Relaxed structures from a DFT study of a Ga vacancy near the interface of Al2O3 on GaN(0001)

They can include metastable forms and reference structures, such as a clean host or a free molecule. Learned potentials proposed many of the starting structures, and made any amorphous part.

A periodic cell (Al52Ga74H4N75O79, charge -3), relaxed in HSE06:
284
Lattice="11.4785 0 0 -0.4415 11.47 0 -0.3313 -0.3754 23.6772" pbc="T T T"
N 7.853 5.508 0.033
N 0.783 10.097 0.013
N 8.733 2.462 0.101
N 2.524 4.013 0.08
N 10.945 4.8 0.082
N 6.952 8.56 0.135
N 6.532 0.182 0.218
N 0.328 1.699 0.174
N 4.742 6.273 0.156
N 1.678 7.072 0.236
N 3.9 9.374 0.174
N 10.035 7.843 0.277
N 9.142 10.891 0.273
Ga 5.153 1.492 0.675
Ga 2.15 2.202 0.701
Ga 7.351 3.748 0.676
Ga 2.535 10.635 0.737
Ga 10.469 3.029 0.756
Ga 4.306 4.481 0.758
Ga 1.208 5.253 0.789
Ga 9.575 6.01 0.792
Ga 6.548 6.758 0.774
Ga 3.473 7.58 0.812
Ga 0.334 8.367 0.825
Ga 5.663 9.839 0.824
Ga 10.956 11.349 0.788
Ga 8.292 0.741 0.851
Ga 8.674 9.086 0.881
N 5.181 1.46 2.649
N 2.107 2.222 2.651
N 10.493 2.996 2.7
N 7.389 3.745 2.667
N 4.302 4.507 2.708
N 1.219 5.279 2.722
N 9.607 6.03 2.733
N 6.524 6.804 2.723
N 3.433 7.576 2.733
N 0.347 8.349 2.744
N 5.644 9.873 2.747
N 2.534 10.64 2.683
N 10.945 11.393 2.715
N 8.278 0.711 2.765
N 8.711 9.105 2.787
Ga 3.423 0.954 3.343
Ga 5.633 3.23 3.343
Ga 6.5 0.202 3.38
Ga 0.347 1.717 3.355
Ga 8.725 2.5 3.377
Ga 2.538 3.995 3.366
Ga 10.937 4.769 3.395
Ga 7.839 5.518 3.365
Ga 4.755 6.293 3.366
Ga 1.665 7.063 3.392
Ga 10.053 7.823 3.39
Ga 6.95 8.589 3.415
Ga 3.86 9.373 3.371
Ga 0.787 10.131 3.411
Ga 9.173 10.899 3.398
N 6.504 0.202 5.316
N 3.416 0.972 5.271
N 0.347 1.731 5.282
N 8.738 2.489 5.323
N 5.639 3.243 5.291
N 2.535 4.012 5.313
N 10.939 4.778 5.335
N 7.846 5.537 5.305
N 4.756 6.307 5.308
N 1.669 7.062 5.311
N 10.047 7.835 5.309
N 6.955 8.608 5.342
N 3.863 9.367 5.292
N 0.776 10.132 5.318
N 9.165 10.897 5.314
Ga 4.308 4.52 5.933
Ga 11.389 -0.063 6.029
Ga 8.288 0.69 5.98
Ga 5.163 1.46 5.969
Ga 2.095 2.219 5.972
Ga 10.516 2.982 5.993
Ga 7.405 3.757 5.956
Ga 1.222 5.302 6.006
Ga 9.616 6.065 5.979
Ga 6.526 6.818 5.953
Ga 3.417 7.596 5.955
Ga 0.343 8.36 6.037
Ga 8.747 9.118 5.977
Ga 5.609 9.887 5.978
Ga 2.527 10.65 6.014
N 2.704 10.709 7.845
N 11.256 0.077 7.861
N 8.242 0.698 7.921
N 5.174 1.512 7.909
N 2.096 2.232 7.928
N 10.508 3.029 7.942
N 7.407 3.768 7.9
N 4.314 4.54 7.878
N 9.572 6.047 7.915
N 6.532 6.835 7.893
N 3.428 7.592 7.897
N 0.303 8.164 7.87
N 8.758 9.117 7.917
N 5.65 9.884 7.914
N 1.237 5.26 7.967
Ga 6.477 0.219 8.536
Ga 8.745 2.468 8.511
Ga 5.636 3.267 8.5
Ga 2.565 3.991 8.537
Ga 7.839 5.554 8.541
Ga 4.756 6.338 8.482
Ga 6.991 8.645 8.504
Ga 3.811 9.412 8.523
Ga 3.386 0.913 8.555
Ga 0.339 1.662 8.59
Ga 10.904 4.81 8.558
Ga 1.646 7.124 8.558
Ga 10.108 7.846 8.561
Ga 9.234 10.914 8.553
N 4.78 6.352 10.414
N 6.995 8.691 10.445
N 6.466 0.271 10.515
N 8.734 2.487 10.461
N 5.632 3.289 10.451
N 2.6 4.001 10.521
N 7.806 5.56 10.509
N 10.061 7.781 10.536
N 3.857 9.398 10.485
N 9.205 10.928 10.524
N 3.392 0.966 10.552
N 0.337 1.681 10.624
N 10.868 4.785 10.552
N 1.696 7.041 10.571
N 0.802 10.038 10.786
Ga 7.406 3.753 11.025
Ga 1.214 5.247 11
Ga 6.516 6.902 11.049
Ga 5.622 9.93 11.041
Ga 8.28 0.698 11.142
Ga 5.128 1.546 11.105
Ga 10.472 2.966 11.101
Ga 4.371 4.599 11.061
Ga 3.471 7.62 11.071
Ga 8.789 9.146 11.06
Ga 2.093 2.238 11.162
Ga 9.529 6.066 11.248
Ga 0.349 8.307 11.196
Ga 2.496 10.624 11.161
Ga -0.486 11.281 11.251
H 8.258 0.722 12.688
O 6.597 7.396 12.826
O 7.356 3.433 12.876
O 4.769 4.826 12.929
O 1.103 5.023 12.853
O 3.869 7.513 12.889
O 9.067 9.029 12.916
O 5.359 9.944 12.884
O 4.774 2.085 12.954
O 1.912 2.46 13.116
O 10.421 3.016 13.059
O 8.99 6.173 13.113
O 2.614 10.963 13.126
O 0.204 7.93 13.196
O -0.313 10.869 13.191
Al 8.158 7.72 13.643
Al 5.709 3.445 13.741
Al 0.554 3.541 13.764
Al 5.318 8.33 13.793
Al 8.774 2.917 13.877
Al 3.979 6.092 13.927
Al 0.803 6.428 13.893
Al 4.194 10.768 13.944
Al 10.583 9.299 13.996
Al 3.368 2.183 14.095
Al 1.584 -0.224 14.311
O 8.687 1.337 14.739
O -0.397 5.516 14.787
O 2.386 6.22 14.779
O 5.523 0.46 14.942
Al 9.303 5.783 14.895
O 6.957 8.609 14.866
O 4.163 3.558 14.989
O 5.09 6.836 15.044
O 4.242 9.348 14.992
O 9.508 7.66 15.123
O 3.073 0.833 15.229
O 0.456 0.897 15.205
O 6.699 2.969 15.213
O 9.022 4.03 15.188
O 9.484 10.249 15.243
Al 10.19 0.506 15.336
O 0.78 9.751 15.269
Al 7.037 1.139 15.54
O 0.811 3.444 15.52
O 7.5 5.902 15.685
Al 8.009 9.59 15.935
Al 6.496 7.302 16.119
Al 7.5 4.194 16.314
Al -0.148 4.814 16.449
Al 4.486 0.831 16.48
Al 2.334 6.395 16.547
O 7.252 11.052 16.507
Al 0.542 2.006 16.672
Al 4.356 3.916 16.718
Al 4.011 9.087 16.672
O 10.297 1.343 16.88
O 2.496 8.15 16.871
Al 0.982 9.19 16.895
O 9.726 5.767 16.988
Al 9.61 7.543 17.018
O 6.148 1.388 17.15
O 0.752 6.145 17.088
O 7.96 8.254 17.119
O 3.834 2.344 17.32
O 5.294 8.01 17.346
O 5.931 4.466 17.377
O 3.285 5.185 17.418
O 10.804 8.822 17.421
O 3.945 10.72 17.423
O -0.23 3.47 17.674
O 8.485 3.756 17.803
Al 7.161 0.331 18.026
O 1.473 1.412 18.14
Al 9.608 2.437 18.058
O 1.562 9.884 18.484
Al 9.078 5.306 18.685
O 8.481 1.151 18.753
Al 3.285 2.325 18.986
O 9.716 7.212 19.014
Al 5.057 7.659 19.064
Al 10.259 9.246 19.1
Al 1.499 -0.008 19.217
Al 5.892 4.624 19.191
O 5.893 10.773 19.205
O 2.101 3.673 19.346
O 8.67 10.081 19.342
Al 4.069 10.646 19.325
O -0.651 10.975 19.298
Al 0.267 3.425 19.45
Al 2.924 5.299 19.363
O 4.646 5.998 19.432
O 3.735 8.806 19.394
O 1.695 6.641 19.507
O 3.385 0.602 19.59
O 10.535 2.126 19.604
O 10.645 4.916 19.615
Al 1.935 8.445 19.645
Al 9.831 0.449 19.681
O 4.792 3.279 19.689
O 7.532 5.197 19.698
Al -0.182 6.643 19.803
Al 7.094 9.673 19.848
O 6.478 8.085 19.934
O 0.121 8.497 20.071
O 1.563 -0.266 21.128
O 6.716 2.091 21.345
O 0.54 3.597 21.34
O 3.05 5.114 21.3
O 3.969 10.619 21.299
O 9.271 0.597 21.409
O 3.392 2.279 21.54
O 5.804 4.777 21.535
O 2.037 8.677 21.457
Al 5.231 2.95 21.567
O 8.937 3.853 21.59
O 10.814 6.358 21.573
O 7.221 9.747 21.617
Al 3.157 0.454 21.668
Al 7.596 5.129 21.651
O 8.018 6.921 21.714
O 4.813 7.643 21.729
O 10.013 9.264 21.721
Al 0.464 9.598 21.751
Al 8.332 2.128 21.895
Al 2.235 3.637 21.881
Al 10.594 4.542 21.851
Al 6.621 8.061 21.885
Al 4.471 5.893 21.976
Al 3.658 9.012 22.007
Al 9.627 7.53 22.134
Al 8.74 10.46 22.142
H -0.02 1.31 22.833
H 6.236 -0.221 22.878
H 1.332 6.722 22.896
N 3.087 0.517 23.635
N 5.25 2.876 23.644

A periodic cell (Al104Ga149H8N150O158, charge +4, net moment 1 μB), relaxed in HSE06:
569
Lattice="11.037 11.47 0 -11.92 11.47 0 -0.3313 -0.3754 23.6772" pbc="T T T"
N -3.619 5.498 0.05
N -4.053 16.968 0.045
N 0.362 21.571 0.044
N 2.535 4.006 0.076
N -0.523 4.781 0.135
N 0.795 10.083 0.053
N -3.171 13.926 0.112
N 8.299 13.927 0.13
N 2.086 15.477 0.079
N -0.959 16.263 0.123
N 0.34 1.694 0.205
N 4.755 6.259 0.191
N 6.969 8.549 0.166
N -4.521 8.562 0.155
N -7.572 9.373 0.187
N 3.906 9.352 0.21
N -5.378 11.647 0.244
N 6.101 11.637 0.244
N -0.103 13.163 0.196
N 4.308 17.743 0.172
N 1.686 7.056 0.264
N -1.443 7.833 0.302
N -2.324 10.9 0.263
N 9.163 10.892 0.293
N 1.246 18.542 0.255
N -1.865 19.307 0.281
Ga -8.928 10.637 0.747
Ga 2.551 10.624 0.734
Ga -6.755 12.959 0.678
Ga 4.725 12.952 0.67
Ga -9.756 13.669 0.702
Ga 1.718 13.672 0.691
Ga -4.559 15.212 0.672
Ga 6.912 15.21 0.677
Ga 3.869 15.951 0.748
Ga -1.001 3.009 0.783
Ga 1.229 5.233 0.801
Ga -1.902 5.999 0.805
Ga -4.923 6.759 0.772
Ga 3.482 7.56 0.829
Ga 0.337 8.342 0.825
Ga -5.812 9.836 0.831
Ga 5.675 9.822 0.833
Ga -0.52 11.343 0.78
Ga -3.619 12.206 0.849
Ga -1.445 14.492 0.765
Ga -7.604 15.932 0.757
Ga 0.785 16.726 0.797
Ga -2.34 17.483 0.794
Ga -5.357 18.215 0.782
Ga 3.041 19.055 0.818
Ga -0.095 19.839 0.83
Ga -0.946 22.815 0.805
Ga -2.8 9.095 0.875
Ga 8.694 9.084 0.882
Ga 7.862 12.198 0.858
N 2.112 2.21 2.678
N -0.982 2.979 2.734
N 4.304 4.496 2.725
N 1.223 5.262 2.747
N -4.947 6.8 2.739
N 6.525 6.795 2.746
N -8.936 10.634 2.714
N 2.541 10.636 2.716
N -0.531 11.391 2.74
N 10.951 11.386 2.747
N -6.731 12.921 2.675
N 4.742 12.924 2.668
N 1.671 13.692 2.67
N -1.422 14.459 2.724
N -4.523 15.206 2.682
N 6.947 15.208 2.68
N 3.866 15.975 2.715
N 0.784 16.75 2.743
N -1.873 6.017 2.758
N 3.431 7.568 2.77
N 0.345 8.323 2.765
N -2.758 9.106 2.808
N 8.716 9.1 2.809
N -5.828 9.867 2.773
N 5.64 9.862 2.777
N -3.628 12.171 2.786
N 7.838 12.168 2.788
N -2.311 17.499 2.752
N 2.996 19.048 2.759
N -0.092 19.815 2.768
Ga 0.785 10.104 3.328
Ga -8.487 12.417 3.344
Ga 2.99 12.432 3.31
Ga -0.088 13.195 3.323
Ga -6.281 14.694 3.334
Ga 5.195 14.7 3.331
Ga 2.107 15.474 3.349
Ga 0.353 1.707 3.361
Ga 2.546 3.979 3.364
Ga -0.541 4.754 3.391
Ga -3.645 5.506 3.363
Ga 4.76 6.275 3.362
Ga 1.669 7.034 3.384
Ga -1.437 7.802 3.374
Ga -4.526 8.58 3.409
Ga 6.954 8.576 3.407
Ga -7.61 9.372 3.372
Ga 3.867 9.356 3.355
Ga -2.309 10.892 3.383
Ga 9.178 10.892 3.394
Ga -5.411 11.666 3.373
Ga 6.063 11.663 3.369
Ga -3.198 13.966 3.369
Ga 8.28 13.963 3.37
Ga -0.982 16.241 3.377
Ga -4.081 16.978 3.356
Ga 4.321 17.762 3.355
Ga 1.229 18.536 3.386
Ga -1.865 19.287 3.384
Ga 0.354 21.596 3.398
N 0.342 1.707 5.322
N 2.531 3.996 5.329
N -3.641 5.525 5.325
N -6.719 6.311 5.317
N 4.738 6.31 5.325
N 1.654 7.043 5.336
N -1.433 7.811 5.332
N -7.607 9.375 5.329
N 0.768 10.094 5.302
N 9.171 10.893 5.345
N -5.383 11.665 5.335
N 6.052 11.662 5.33
N -8.492 12.42 5.309
N 2.962 12.436 5.304
N -0.088 13.189 5.314
N -3.181 13.946 5.34
N 8.284 13.952 5.33
N -6.282 14.709 5.302
N 5.186 14.704 5.302
N 2.095 15.484 5.318
N -0.985 16.234 5.341
N -4.084 17 5.315
N 1.216 18.538 5.339
N -1.873 19.296 5.338
N 0.339 21.594 5.343
N -0.546 4.76 5.352
N -4.503 8.606 5.364
N 6.936 8.608 5.36
N 3.826 9.375 5.35
N -2.273 10.89 5.374
Ga 2.502 10.662 5.803
Ga -0.5 11.405 5.826
Ga 4.304 4.51 5.925
Ga 6.514 6.807 5.945
Ga -8.051 7.589 5.945
Ga 0.327 8.306 5.938
Ga -6.731 12.929 5.947
Ga 4.734 12.936 5.942
Ga -4.523 15.222 5.947
Ga 3.873 15.997 5.92
Ga -0.098 -0.072 5.982
Ga 2.1 2.209 5.972
Ga -0.981 2.97 5.975
Ga 1.213 5.263 5.994
Ga -1.879 6.027 5.971
Ga -4.95 6.811 5.956
Ga 3.404 7.567 5.957
Ga -2.729 9.092 5.982
Ga 8.726 9.108 5.967
Ga -5.844 9.885 5.964
Ga 5.605 9.884 5.962
Ga -8.938 10.643 5.969
Ga -3.622 12.161 5.979
Ga 7.838 12.163 5.951
Ga 1.66 13.723 5.958
Ga -1.423 14.457 5.962
Ga 6.954 15.216 5.953
Ga 0.772 16.766 5.972
Ga -2.324 17.515 5.953
Ga -0.112 19.815 5.975
N -0.099 -0.08 7.938
N 2.093 2.213 7.938
N -0.984 2.962 7.94
N -4.097 3.74 7.912
N 4.298 4.536 7.875
N -1.891 6.028 7.934
N -4.934 6.839 7.912
N 6.506 6.833 7.893
N -8.058 7.595 7.9
N 3.372 7.604 7.924
N 0.291 8.176 7.874
N 8.71 9.111 7.92
N -5.836 9.901 7.921
N 5.492 9.905 7.921
N -8.951 10.643 7.92
N 7.814 12.149 7.907
N -6.722 12.928 7.899
N 4.662 12.913 7.907
N 1.65 13.757 7.936
N -1.392 14.407 7.938
N -4.509 15.217 7.903
N 3.872 16.009 7.872
N 0.754 16.773 7.949
N -2.335 17.508 7.906
N -0.126 19.813 7.93
N 1.199 5.275 7.979
N -2.684 9.108 7.951
N 2.103 10.703 7.976
N -0.152 11.262 7.994
N -3.533 12.111 7.952
N 0.85 10.453 8.291
Ga -2.762 2.459 8.541
Ga 2.559 3.99 8.543
Ga -6.715 6.331 8.486
Ga 4.746 6.32 8.495
Ga -4.498 8.641 8.527
Ga 6.921 8.636 8.503
Ga -7.619 9.385 8.538
Ga 6.041 11.68 8.532
Ga -3.188 13.934 8.533
Ga -6.3 14.721 8.496
Ga 5.168 14.721 8.515
Ga 2.126 15.545 8.534
Ga -4.099 17.022 8.545
Ga 0.333 1.681 8.611
Ga -0.593 4.748 8.584
Ga -3.654 5.526 8.565
Ga 1.653 7.058 8.621
Ga -1.435 7.782 8.626
Ga 3.739 9.361 8.582
Ga -10.704 10.111 8.599
Ga -2.212 10.83 8.642
Ga 9.172 10.896 8.566
Ga -5.392 11.682 8.571
Ga -8.493 12.411 8.57
Ga 2.927 12.535 8.629
Ga -1.032 16.255 8.559
Ga 1.215 18.578 8.556
Ga -1.886 19.286 8.572
Ga -0.041 13.251 8.658
N -6.706 6.328 10.415
N 4.743 6.37 10.42
N 6.946 8.697 10.431
N -6.322 14.753 10.423
N -2.764 2.474 10.482
N 2.58 4.012 10.505
N -3.68 5.531 10.534
N -4.47 8.7 10.467
N -7.627 9.389 10.48
N 3.74 9.452 10.515
N 9.199 10.912 10.514
N -5.453 11.746 10.531
N 6.033 11.728 10.461
N -8.532 12.41 10.524
N -3.206 13.947 10.463
N 5.149 14.717 10.456
N 2.134 15.496 10.492
N -1.071 16.253 10.529
N -4.137 17.038 10.506
N 1.238 18.549 10.536
N -1.878 19.256 10.528
N 0.32 1.658 10.599
N -0.624 4.758 10.563
N 1.653 7.088 10.621
N -1.407 7.773 10.586
N -10.69 10.051 10.562
N -2.2 10.904 10.589
N 2.889 12.419 10.581
N -0.116 13.153 10.635
Ga 1.196 5.223 11.027
Ga -4.973 6.885 11.042
Ga 5.611 9.953 11.03
Ga -4.562 15.226 11.013
Ga 0.752 16.752 10.969
Ga -1.022 2.935 11.144
Ga -4.115 3.717 11.08
Ga 4.354 4.59 11.073
Ga 6.487 6.903 11.078
Ga -8.005 7.603 11.078
Ga 3.462 7.623 11.116
Ga -2.699 9.117 11.147
Ga 8.749 9.143 11.085
Ga -5.861 9.935 11.077
Ga 4.723 12.966 11.146
Ga -1.501 14.471 11.13
Ga 3.915 16.048 11.079
Ga 2.099 2.225 11.157
Ga -8.953 10.628 11.196
Ga -3.67 12.18 11.158
Ga 7.829 12.156 11.161
Ga -6.824 13.038 11.184
Ga 1.646 13.778 11.226
Ga -0.127 19.752 11.237
Ga -1.964 6.003 11.298
Ga -12.001 11.3 11.282
Ga -2.42 17.534 11.264
Ga 0.282 8.196 11.405
O 0.711 10.088 11.361
Ga 2.527 10.683 11.367
Ga -0.607 11.473 11.522
H -3.553 12.057 12.686
H 7.836 12.121 12.703
O -4.9 7.354 12.81
O 6.585 7.463 12.827
O 5.381 10.103 12.85
O -4.657 14.857 12.821
O 0.616 16.603 12.79
O 1.048 4.993 12.851
O -7.6 7.452 12.874
O 3.899 7.63 12.9
O -6.151 9.937 12.893
O -7.276 13.565 12.939
O 6.819 14.798 12.902
O -7.133 16.337 12.905
O -2.841 20.489 12.914
O 1.824 2.403 12.988
O -2.34 8.922 12.982
O 4.531 13.082 12.993
O 1.328 14.064 13.042
O -1.606 14.517 13.046
O 4.221 16.103 12.959
O -1.099 2.978 13.089
O -8.914 10.825 13.08
O -2.921 17.639 13.117
O -0.219 19.403 13.15
O -0.689 22.238 13.079
O -2.438 6.121 13.175
O 0.198 7.812 13.298
O 2.589 10.987 13.275
O -0.482 11.533 13.554
Al -3.373 7.622 13.66
Al -6.324 14.853 13.74
Al -0.083 15.236 13.744
Al -3.76 19.193 13.657
Al 0.541 3.498 13.78
Al -6.192 8.318 13.808
Al 5.337 8.487 13.822
Al 5.109 14.64 13.78
Al -2.772 2.881 13.882
Al 4.08 6.166 13.889
Al 4.333 11.104 13.901
Al -3.307 14.403 13.896
Al 3.553 17.494 13.911
Al 0.387 17.935 13.921
Al 0.846 6.3 14
Al -7.338 10.796 13.958
Al -1.341 20.749 14.057
Al -1.002 8.924 14.333
Al 1.141 11.093 14.349
Al -10.345 11.204 14.294
Al -8.943 13.852 14.377
Al 2.136 13.986 14.601
O 2.479 6.188 14.709
O -3.297 12.768 14.667
O -0.778 16.779 14.742
O -4.513 8.542 14.844
O 8.155 12.797 14.785
O 1.963 17.662 14.759
O -0.289 5.222 14.898
O 6.999 8.651 14.852
Al -1.782 11.874 14.929
O -6.441 11.959 14.921
Al -2.618 17.242 14.914
Al -2.139 5.692 14.976
O -6.385 6.781 15.029
O -7.226 9.349 14.993
O 4.379 9.597 14.968
O 3.58 14.908 15.047
O -7.726 15.074 14.995
O 5.077 6.962 15.072
O -5.175 14.429 15.142
O -2.306 19.119 15.1
O 0.42 0.845 15.151
O -2.562 3.994 15.182
O -1.865 7.569 15.191
O 0.583 9.638 15.237
O -2.073 10.175 15.221
O 9.465 10.308 15.235
O -8.883 12.221 15.19
O -2.912 15.499 15.161
O 0.268 21.16 15.22
O 1.473 3.144 15.287
O 4.863 12.11 15.257
O 6.131 14.434 15.287
Al 9.721 12.042 15.371
O 1.629 12.446 15.424
O 0.705 14.78 15.351
Al -4.933 12.601 15.514
O -3.938 5.925 15.733
Al 6.557 12.665 15.671
O -4.417 17.391 15.657
Al -3.567 9.593 15.942
Al 8.015 9.632 15.946
Al -5.016 7.274 16.14
Al 6.535 7.343 16.131
Al -4.035 4.204 16.324
O -1.192 12.777 16.349
Al -4.43 15.655 16.299
Al 2.541 6.56 16.436
O -4.362 11.022 16.422
O 7.19 11.056 16.534
Al -7.44 12.314 16.467
Al -0.608 16.408 16.531
Al 1.946 17.923 16.525
Al 0.71 2.066 16.603
Al 4.159 9.226 16.639
Al -0.068 5.203 16.684
O 0.803 6.749 16.731
O 2.683 8.287 16.719
Al -7.448 9.128 16.689
Al 0.445 13.439 16.681
Al -7.583 15.431 16.723
O -1.107 1.603 16.781
O -8.958 8.196 16.832
Al 3.904 15.395 16.761
Al 0.947 8.87 16.889
Al 4.266 12.368 16.9
O -2.186 17.232 16.905
O 0.301 17.79 16.932
Al 0.534 20.645 16.874
O -1.701 5.821 17.014
Al -1.949 7.584 17.145
O -3.576 8.267 17.117
O -5.767 12.901 17.131
Al -2.285 19.023 17.058
O -3.928 19.734 17.083
O -6.204 7.995 17.342
O -8.095 13.838 17.282
O 3.219 5.243 17.375
O 5.364 8.088 17.361
O -0.764 8.865 17.448
O -7.502 10.751 17.434
O 5.869 12.944 17.384
O 3.381 13.81 17.405
O -5.98 15.942 17.354
O 5.472 15.958 17.406
O 2.804 16.656 17.403
O -1.131 20.341 17.415
O 0.197 3.688 17.498
O -0.504 14.901 17.486
O 4.041 10.752 17.57
Al -2.129 13.821 17.741
O -3.323 15.153 17.7
O -2.962 3.816 17.791
Al -1.923 2.453 18.04
Al -4.751 11.808 17.963
Al 6.826 11.732 18.136
O -10.4 12.899 18.115
O 1.116 12.873 18.251
O 1.534 9.755 18.447
O -3.215 12.492 18.36
O -9.925 9.885 18.459
Al -2.411 5.322 18.742
Al -2.815 16.705 18.657
O 8.15 12.604 18.754
O -2.206 18.603 18.944
O -1.813 7.199 19.044
Al -8.581 13.799 18.978
Al -6.425 7.673 19.076
Al 5.088 7.664 19.063
Al -1.189 9.308 19.137
Al 2.857 13.786 19.145
Al -1.596 20.811 19.083
O -5.537 10.834 19.21
Al 1.123 11.369 19.218
Al -10.353 11.484 19.198
Al -6.007 16.081 19.181
Al 5.446 16.109 19.241
O 8.718 10.091 19.331
Al -7.366 10.67 19.346
O 5.975 10.736 19.301
O -0.608 11 19.294
O -1.04 22.518 19.294
Al 0.367 3.497 19.365
O 2.191 3.687 19.383
Al 2.946 5.333 19.38
O 4.666 5.992 19.378
O 1.65 6.631 19.417
O -7.739 8.833 19.39
O -2.782 10.097 19.398
O -1.353 13.595 19.386
Al -0.145 14.882 19.411
O 1.674 15.165 19.354
O -1.181 16.374 19.439
Al 2.472 16.797 19.384
O 4.195 17.475 19.435
O 1.246 18.126 19.45
O -0.876 2.24 19.475
O -0.756 4.962 19.461
O 3.754 8.779 19.466
Al 4.16 10.596 19.468
Al -2.057 11.946 19.611
O 3.008 12.009 19.634
O -8.51 12.079 19.587
Al 1.49 19.931 19.635
O -3.942 5.19 19.728
Al 1.943 8.422 19.678
Al 9.498 12.012 19.725
O -7.08 14.726 19.672
O 4.378 14.738 19.724
O -4.349 16.6 19.664
Al -0.633 18.107 19.77
Al -0.217 6.66 19.864
O -5.002 8.116 19.936
Al 7.183 9.605 19.882
Al -4.373 9.701 19.869
O 6.507 8.046 19.96
O -0.336 19.96 20.046
O 0.106 8.479 20.109
O 1.162 11.13 21.131
O -10.328 11.207 21.133
O 0.556 3.641 21.307
O 3.062 5.159 21.305
O -7.489 10.627 21.311
O -2.631 12.105 21.341
O -5.172 13.562 21.335
O 0.074 15.032 21.321
O 2.594 16.596 21.312
O 4.003 10.583 21.377
O 8.909 12.105 21.428
O 6.302 13.557 21.365
O 2.038 8.609 21.494
O -9.444 8.671 21.454
O 2.914 13.733 21.486
O -6.097 16.246 21.526
O 5.364 16.251 21.544
O -1.126 17.774 21.528
O -2.51 3.853 21.596
O -0.715 6.31 21.584
O 7.297 9.712 21.643
O -4.253 9.766 21.638
O -8.494 13.758 21.552
Al -6.664 14.41 21.553
Al 4.818 14.42 21.582
O -2.943 15.317 21.586
Al -4.299 16.586 21.63
Al -3.875 5.132 21.673
O -3.475 6.926 21.734
O -6.664 7.647 21.738
Al -8.742 11.932 21.681
Al 2.727 11.892 21.682
O -3.877 18.369 21.721
O -1.858 20.738 21.749
O 4.845 7.621 21.768
O -1.452 9.26 21.759
Al 0.474 9.561 21.785
Al 0.046 21.082 21.773
Al 2.256 3.651 21.855
Al -0.862 4.506 21.929
Al 6.648 8.04 21.911
Al -4.862 8.078 21.89
Al -3.567 13.605 21.901
Al 7.911 13.605 21.926
Al 1.775 15.109 21.869
Al -1.307 15.987 21.913
Al 4.498 5.882 22.011
Al -7.821 9.016 22.008
Al 3.667 8.96 22.035
Al 4.027 17.37 21.985
Al -2.721 10.487 22.111
Al -2.268 18.989 22.127
Al -1.87 7.527 22.154
Al 8.794 10.472 22.154
H -0.014 1.3 22.863
H 1.362 6.705 22.923
H -5.673 11.239 22.902
H 5.805 11.227 22.903
H -0.457 12.779 22.854
H 0.91 18.194 22.914
N 4.809 14.336 23.647
N -8.819 11.988 23.657
N 2.653 11.983 23.652
N -6.65 14.337 23.657
